Relaxed structures from a DFT study of Ti(CH3)Br3 adsorbed on Al-terminated γ-TiAl(110)

They can include metastable forms and reference structures, such as a clean host or a free molecule. Learned potentials proposed many of the starting structures, and made any amorphous part.

A slab (Al48Br3CH3Ti37), relaxed in rev-vdW-DF2 with the first 48 atoms held:
92
Lattice="12.1905 0 0 -4.0635 11.2331 0 0 0 25" pbc="T T F"
Al 0 1.404 6
Al 4.064 1.404 6
Al 8.127 1.404 6
Al 0 4.212 6
Al 4.064 4.212 6
Al 8.127 4.212 6
Al 0 7.021 6
Al 4.064 7.021 6
Al 8.127 7.021 6
Al 0 9.829 6
Al 4.064 9.829 6
Al 8.127 9.829 6
Ti 2.032 0 7.404
Ti 6.095 0 7.404
Ti 10.159 0 7.404
Ti 2.032 2.808 7.404
Ti 6.095 2.808 7.404
Ti 10.159 2.808 7.404
Ti -2.032 5.617 7.404
Ti 2.032 5.617 7.404
Ti 6.095 5.617 7.404
Ti -2.032 8.425 7.404
Ti 2.032 8.425 7.404
Ti 6.095 8.425 7.404
Al 0 1.404 8.808
Al 4.064 1.404 8.808
Al 8.127 1.404 8.808
Al 0 4.212 8.808
Al 4.064 4.212 8.808
Al 8.127 4.212 8.808
Al 0 7.021 8.808
Al 4.064 7.021 8.808
Al 8.127 7.021 8.808
Al 0 9.829 8.808
Al 4.064 9.829 8.808
Al 8.127 9.829 8.808
Ti 2.032 0 10.212
Ti 6.095 0 10.212
Ti 10.159 0 10.212
Ti 2.032 2.808 10.212
Ti 6.095 2.808 10.212
Ti 10.159 2.808 10.212
Ti -2.032 5.617 10.212
Ti 2.032 5.617 10.212
Ti 6.095 5.617 10.212
Ti -2.032 8.425 10.212
Ti 2.032 8.425 10.212
Ti 6.095 8.425 10.212
Al 4.059 1.39 11.633
Al 8.137 1.419 11.642
Al -0.005 4.202 11.634
Al 4.063 4.218 11.628
Al 8.135 4.196 11.649
Al -0.003 7.022 11.621
Al 4.066 7.019 11.631
Al 8.13 7.014 11.624
Al -0.004 9.835 11.636
Al 4.069 9.83 11.619
Al 8.124 9.831 11.622
Al -0.008 1.417 11.65
Ti 10.168 0.02 13.044
Ti 2.075 2.802 13.037
Ti 6.039 2.803 13.046
Ti 2.021 5.612 13.037
Ti -2.03 8.417 13.029
Ti 2.034 8.43 13.03
Ti 6.093 8.424 13.029
Ti 1.989 0.011 13.068
Ti 6.123 0.01 13.055
Ti 6.113 5.6 13.053
Ti 10.162 5.593 13.056
Ti 10.177 2.812 13.199
Al 0.006 7.043 14.329
Al 4.063 7.01 14.349
Al 8.125 7.026 14.335
Al -0.002 9.841 14.348
Al 4.065 9.809 14.33
Al 8.129 9.802 14.327
Al 4.053 1.389 14.387
Al 4.057 4.22 14.386
Al 8.069 1.401 14.459
Al 0.086 4.235 14.452
Al 8.069 4.207 14.503
Al 0.02 1.397 14.565
Ti 10.254 2.753 15.953
C -0.302 1.249 16.685
H 11.61 0.192 16.803
Br 8.646 0.946 16.901
H 0.785 1.358 16.855
Br -0.208 4.461 16.939
Br 8.462 4.425 16.964
H 11.447 1.779 17.557

A slab (Al48Br3CH3Ti37), relaxed in rev-vdW-DF2 with the first 48 atoms held:
92
Lattice="12.1905 0 0 -4.0635 11.2331 0 0 0 25" pbc="T T F"
Al 0 1.404 6
Al 4.064 1.404 6
Al 8.127 1.404 6
Al 0 4.212 6
Al 4.064 4.212 6
Al 8.127 4.212 6
Al 0 7.021 6
Al 4.064 7.021 6
Al 8.127 7.021 6
Al 0 9.829 6
Al 4.064 9.829 6
Al 8.127 9.829 6
Ti 2.032 0 7.404
Ti 6.095 0 7.404
Ti 10.159 0 7.404
Ti 2.032 2.808 7.404
Ti 6.095 2.808 7.404
Ti 10.159 2.808 7.404
Ti -2.032 5.617 7.404
Ti 2.032 5.617 7.404
Ti 6.095 5.617 7.404
Ti -2.032 8.425 7.404
Ti 2.032 8.425 7.404
Ti 6.095 8.425 7.404
Al 0 1.404 8.808
Al 4.064 1.404 8.808
Al 8.127 1.404 8.808
Al 0 4.212 8.808
Al 4.064 4.212 8.808
Al 8.127 4.212 8.808
Al 0 7.021 8.808
Al 4.064 7.021 8.808
Al 8.127 7.021 8.808
Al 0 9.829 8.808
Al 4.064 9.829 8.808
Al 8.127 9.829 8.808
Ti 2.032 0 10.212
Ti 6.095 0 10.212
Ti 10.159 0 10.212
Ti 2.032 2.808 10.212
Ti 6.095 2.808 10.212
Ti 10.159 2.808 10.212
Ti -2.032 5.617 10.212
Ti 2.032 5.617 10.212
Ti 6.095 5.617 10.212
Ti -2.032 8.425 10.212
Ti 2.032 8.425 10.212
Ti 6.095 8.425 10.212
Al 0.004 1.391 11.633
Al 4.071 1.416 11.649
Al 8.118 1.419 11.643
Al 0 4.219 11.628
Al 4.069 4.202 11.634
Al 8.119 4.195 11.648
Al -0.002 7.018 11.632
Al 4.068 7.02 11.62
Al 8.123 7.017 11.624
Al 0.002 9.83 11.622
Al 4.062 9.832 11.618
Al 8.128 9.834 11.636
Ti 6.084 0.021 13.044
Ti 1.99 2.801 13.036
Ti 10.219 2.804 13.048
Ti 2.043 5.612 13.036
Ti -2.04 8.421 13.032
Ti 2.039 8.43 13.026
Ti 6.097 8.42 13.031
Ti 2.073 0.009 13.068
Ti 10.134 0.012 13.055
Ti 6.099 5.591 13.055
Ti 10.134 5.601 13.054
Ti 6.073 2.811 13.198
Al 0.002 7.009 14.345
Al 4.06 7.035 14.327
Al 8.127 7.035 14.341
Al -0.004 9.795 14.328
Al 4.065 9.815 14.328
Al 8.126 9.841 14.35
Al 0.011 1.39 14.387
Al 0.008 4.222 14.385
Al 8.188 1.401 14.458
Al 3.977 4.236 14.451
Al 8.183 4.203 14.503
Al 4.042 1.396 14.564
Ti 5.999 2.753 15.953
C 4.366 1.249 16.683
H 4.643 0.191 16.802
Br 7.609 0.946 16.9
H 3.279 1.359 16.854
Br 4.272 4.462 16.939
Br 7.791 4.425 16.963
H 4.808 1.779 17.555
